Relaxed surfaces of LuIr2Ge2 (P4/nmm)

Miller indices refer to the conventional cell with roughly a = 4.1 Å, c = 10.1 Å. A slab's termination, or an adsorbate's site, needn't be the most stable one. Unless it was free, the lattice is the bulk crystal's, which may come from another functional.

A (112) slab (20 Ge, 20 Ir and 10 Lu atoms), relaxed in r2SCAN with the first 14 atoms held:
50
Lattice="5.8531 0 0 0 11.7176 0 0 0 26.5745" pbc="T T F"
Ge 2.927 5.432 11.346
Ir 2.927 11.296 11.349
Ir 0 1.906 12.691
Ge 0 7.77 12.694
Ge 1.463 0.011 13.287
Ge 4.39 0.011 13.287
Lu 2.927 2.953 13.294
Ir 1.463 5.87 13.287
Ir 4.39 5.87 13.287
Lu 2.927 8.788 13.281
Ge 0 3.97 13.881
Ir 0 9.835 13.884
Ir 2.927 0.444 15.226
Ge 2.927 6.308 15.229
Ge 0 10.725 7.679
Ge 1.703 2.82 7.763
Ge 4.15 2.82 7.763
Ir 0 4.481 8.191
Ir 1.449 8.92 8.41
Ir 4.404 8.92 8.41
Lu 2.927 11.56 8.447
Lu 2.927 6.033 8.45
Ir 0 1.229 8.642
Ge 0 6.891 8.612
Ir 2.927 3.43 9.98
Ge 2.927 9.15 10.295
Ge 1.458 1.533 10.663
Ge 4.395 1.533 10.663
Ir 1.401 7.239 10.724
Ir 4.452 7.239 10.724
Lu 0 10.26 10.702
Lu 0 4.382 10.855
Lu 0 7.359 15.719
Lu 0 1.481 15.873
Ir 1.401 4.502 15.85
Ir 4.452 4.502 15.85
Ge 1.458 10.207 15.911
Ge 4.395 10.207 15.911
Ge 2.927 2.591 16.28
Ir 2.927 8.31 16.595
Ir 0 10.512 17.933
Ge 0 4.85 17.962
Lu 2.927 0.181 18.128
Lu 2.927 5.707 18.124
Ir 1.449 2.821 18.165
Ir 4.404 2.821 18.165
Ir 0 7.259 18.383
Ge 1.703 8.92 18.811
Ge 4.15 8.92 18.811
Ge 0 1.016 18.896

A (001) slab (8 Ge, 8 Ir and 4 Lu atoms), relaxed in r2SCAN with the first 10 atoms held:
20
Lattice="4.1387 0 0 0 4.1387 0 0 0 34.3672" pbc="T T F"
Ir 1.035 1.035 12.702
Ge 3.104 1.035 14.045
Ge 1.035 3.104 14.045
Ir 3.104 3.104 15.388
Lu 1.035 1.035 16.596
Ge 3.104 3.104 17.771
Ir 3.104 1.035 19.12
Ir 1.035 3.104 19.12
Ge 1.035 1.035 20.47
Lu 3.104 3.104 21.645
Ge 3.104 3.104 7.687
Ir 3.104 1.035 9.014
Ir 1.035 3.104 9.014
Ge 1.035 1.035 10.298
Lu 3.104 3.104 11.4
Ir 1.035 1.035 22.881
Ge 3.104 1.035 24.185
Ge 1.035 3.104 24.185
Ir 3.104 3.104 25.598
Lu 1.035 1.035 26.321

A (100) slab (12 Ge, 12 Ir and 6 Lu atoms), relaxed in r2SCAN:
30
Lattice="4.1387 0 0 0 10.151 0 0 0 25.5869" pbc="T T F"
Ge 1.035 5.386 7.358
Ge 3.104 9.189 7.448
Ir 3.104 6.749 7.516
Ir 1.035 0.161 7.913
Lu 3.104 2.327 7.976
Ir 1.035 3.858 9.403
Ge 3.104 5.254 9.458
Lu 1.035 7.748 9.545
Ir 3.104 0.123 9.826
Ge 1.035 1.484 9.946
Ge 1.035 4.973 11.654
Ir 3.104 6.316 11.689
Ge 3.104 8.73 11.78
Ir 1.035 10.099 11.809
Lu 3.104 2.668 11.893
Lu 1.035 7.483 13.694
Ir 3.104 0.052 13.778
Ge 1.035 1.421 13.807
Ir 1.035 3.835 13.898
Ge 3.104 5.179 13.933
Ge 3.104 8.667 15.641
Ir 1.035 10.028 15.761
Lu 3.104 2.403 16.042
Ge 1.035 4.897 16.129
Ir 3.104 6.293 16.184
Lu 1.035 7.824 17.611
Ir 3.104 9.99 17.674
Ge 1.035 0.962 18.138
Ir 1.035 3.402 18.071
Ge 3.104 4.765 18.229

A (103) slab (16 Ge, 16 Ir and 8 Lu atoms), relaxed in r2SCAN:
40
Lattice="4.1387 0 0 0 16.0377 0 0 0 24.4087" pbc="T T F"
Ge 3.104 5.998 7.395
Ir 3.104 3.49 7.858
Ge 1.035 11.218 7.866
Ir 1.035 13.695 8.087
Ir 1.035 6.729 8.417
Lu 3.104 8.949 8.542
Ge 3.104 14.751 8.501
Lu 1.035 1.047 8.608
Ge 1.035 4.257 8.834
Ir 3.104 11.972 8.955
Ge 3.104 2.625 10.124
Ir 1.035 10.401 10.283
Ir 3.104 0.154 10.508
Ge 1.035 7.93 10.496
Lu 1.035 13.709 10.771
Lu 3.104 5.688 10.93
Ir 1.035 3.368 11.174
Ge 3.104 11.289 11.29
Ir 3.104 8.804 11.545
Ge 1.035 0.925 11.672
Ge 3.104 15.129 12.736
Ir 1.035 7.251 12.863
Ge 1.035 4.765 13.118
Ir 3.104 12.687 13.235
Lu 1.035 10.367 13.478
Lu 3.104 2.345 13.638
Ge 3.104 8.124 13.912
Ir 1.035 15.901 13.901
Ir 3.104 5.653 14.126
Ge 1.035 13.429 14.285
Ir 1.035 4.082 15.454
Ge 3.104 11.797 15.575
Lu 3.104 15.008 15.801
Ge 1.035 1.303 15.908
Lu 1.035 7.105 15.867
Ir 3.104 9.326 15.992
Ir 3.104 2.36 16.322
Ge 3.104 4.836 16.542
Ir 1.035 12.565 16.55
Ge 1.035 10.056 17.014

A (113) slab (40 Ge, 40 Ir and 20 Lu atoms), relaxed in r2SCAN with the first 38 atoms held:
100
Lattice="11.7061 0 0 2.9265 13.4211 0 0 0 26.3074" pbc="T T F"
Ir 5.853 11.575 11.257
Ir 11.706 11.575 11.257
Ge 4.39 9.602 11.485
Ge 7.316 9.602 11.485
Ge 10.243 9.602 11.485
Ge 13.169 9.602 11.485
Ir 5.853 7.629 11.713
Ir 11.706 7.629 11.713
Lu 2.927 12.489 12.047
Lu 8.78 12.489 12.047
Ge 2.927 3.912 12.367
Ge 8.78 3.912 12.367
Ir 1.463 1.934 12.592
Ir 4.39 1.934 12.592
Ir 7.316 1.934 12.592
Ir 10.243 1.934 12.592
Ge 5.853 13.378 12.816
Ge 11.706 13.378 12.816
Lu 5.853 4.801 13.136
Lu 11.706 4.801 13.136
Ir 2.927 9.661 13.47
Ir 8.78 9.661 13.47
Ge 4.39 7.688 13.698
Ge 7.316 7.688 13.698
Ge 10.243 7.688 13.698
Ge 13.169 7.688 13.698
Ir 2.927 5.715 13.926
Ir 8.78 5.715 13.926
Lu 5.853 10.575 14.26
Lu 11.706 10.575 14.26
Ge 5.853 1.998 14.581
Ge 11.706 1.998 14.581
Ir 1.463 0.02 14.805
Ir 4.39 0.02 14.805
Ir 7.316 0.02 14.805
Ir 10.243 0.02 14.805
Ge 2.927 11.463 15.029
Ge 8.78 11.463 15.029
Lu 11.749 3.639 7.972
Ge 3.008 7.884 8.05
Ge 8.818 7.873 8.032
Ge 3.043 3.918 8.284
Ge 8.745 3.908 8.283
Ir 1.573 5.946 8.422
Ir 10.228 5.929 8.414
Ir 4.4 5.986 8.464
Ir 7.399 5.988 8.477
Ge 4.866 11.411 8.625
Ge 10.713 11.366 8.677
Lu 11.813 8.462 8.932
Lu 5.954 8.504 8.965
Ge 7.241 11.611 9.14
Ge 13.09 11.63 9.149
Ir 8.899 9.833 9.424
Ir 3.068 9.87 9.415
Ir 3.303 13.035 9.452
Ir 9.158 13.011 9.502
Lu 2.975 0.982 10.009
Lu 8.82 0.998 10.011
Ir 1.527 3.709 10.332
Ir 7.382 3.722 10.345
Ir 10.239 3.69 10.329
Ge 5.882 5.688 10.301
Ge 11.737 5.722 10.281
Ir 4.382 3.72 10.354
Ge 11.747 1.743 10.513
Ge 5.887 1.783 10.463
Lu 2.988 6.768 10.888
Lu 8.772 6.779 10.887
Lu 8.717 2.746 15.285
Lu 3.002 2.756 15.277
Ir 5.853 7.505 15.698
Ir 11.713 7.696 15.713
Ge 4.402 5.436 15.882
Ge 7.305 5.436 15.879
Ge 1.457 5.711 15.965
Ge 10.25 5.717 15.963
Ir 11.702 3.675 16.348
Lu 2.975 8.634 16.367
Lu 8.737 8.646 16.379
Ir 5.857 3.537 16.485
Ir 7.29 11.325 16.872
Ir 4.372 11.352 16.899
Ir 10.276 11.356 16.875
Ir 13.203 11.387 16.911
Ge 5.829 13.315 16.89
Ge 11.738 13.34 16.9
Lu 11.712 0.791 17.244
Lu 5.865 0.487 17.321
Ge 5.823 9.455 17.295
Ge 11.75 9.507 17.303
Ir 3.047 5.807 17.829
Ir 8.657 5.83 17.821
Ir 3.473 2.05 17.861
Ir 8.234 2.068 17.873
Ge 1.726 3.673 18.056
Ge 9.982 3.692 18.065
Lu 5.85 6.568 18.295
Ge 4.555 4.036 18.736
Ge 7.155 4.055 18.743

A (001) slab (32 Ge, 32 Ir and 16 Lu atoms), relaxed in r2SCAN with the first 44 atoms held:
80
Lattice="8.2775 0 0 -4.1387 8.2775 0 0 0 35.5421" pbc="T T F"
Lu 3.104 1.035 12.669
Lu 7.243 1.035 12.669
Lu -1.035 5.173 12.669
Lu 3.104 5.173 12.669
Ir 1.035 3.104 13.877
Ir 5.173 3.104 13.877
Ir -3.104 7.243 13.877
Ir 1.035 7.243 13.877
Ge 1.035 1.035 15.22
Ge 5.173 1.035 15.22
Ge -1.035 3.104 15.22
Ge 3.104 3.104 15.22
Ge 1.035 5.173 15.22
Ge 5.173 5.173 15.22
Ge -1.035 7.243 15.22
Ge 3.104 7.243 15.22
Ir 3.104 1.035 16.563
Ir 7.243 1.035 16.563
Ir -1.035 5.173 16.563
Ir 3.104 5.173 16.563
Lu 1.035 3.104 17.771
Lu 5.173 3.104 17.771
Lu -3.104 7.243 17.771
Lu 1.035 7.243 17.771
Ge 3.104 1.035 18.946
Ge 7.243 1.035 18.946
Ge -1.035 5.173 18.946
Ge 3.104 5.173 18.946
Ir 1.035 1.035 20.295
Ir 5.173 1.035 20.295
Ir -1.035 3.104 20.295
Ir 3.104 3.104 20.295
Ir 1.035 5.173 20.295
Ir 5.173 5.173 20.295
Ir -1.035 7.243 20.295
Ir 3.104 7.243 20.295
Ge 1.035 3.104 21.645
Ge 5.173 3.104 21.645
Ge -3.104 7.243 21.645
Ge 1.035 7.243 21.645
Lu 3.104 1.035 22.82
Lu 7.243 1.035 22.82
Lu -1.035 5.173 22.82
Lu 3.104 5.173 22.82
Lu 5.173 3.155 8.264
Lu -3.104 7.192 8.264
Ge 3.104 1.035 8.71
Ge 7.243 1.035 8.71
Ge -0.955 5.173 8.713
Ge 3.024 5.173 8.713
Ir 5.173 0.973 10.114
Ir 1.035 1.096 10.114
Ir -1.018 3.103 10.13
Ir 3.088 3.103 10.13
Ir 1.035 5.173 10.14
Ir -1.018 7.244 10.13
Ir 3.088 7.244 10.13
Ir 5.173 5.173 10.207
Ge 5.173 3.03 11.487
Ge 1.035 3.145 11.512
Ge 1.035 7.202 11.512
Ge -3.104 7.317 11.487
Ir 1.035 3.001 24.071
Ir 5.173 3.618 24.065
Ir -3.104 6.729 24.065
Ir 1.035 7.346 24.071
Ge 1.035 0.721 25.121
Ge 5.173 1.348 25.121
Ge 1.035 5.173 25.225
Ge -1.093 3.282 25.403
Ge 3.162 3.282 25.403
Ge -1.093 7.065 25.403
Ge 3.162 7.065 25.403
Ge 5.173 5.173 26.222
Ir 3.104 1.035 26.354
Ir 7.243 1.035 26.354
Ir -0.685 5.173 26.938
Ir 2.754 5.173 26.938
Lu 1.035 2.81 27.334
Lu 1.035 7.537 27.334
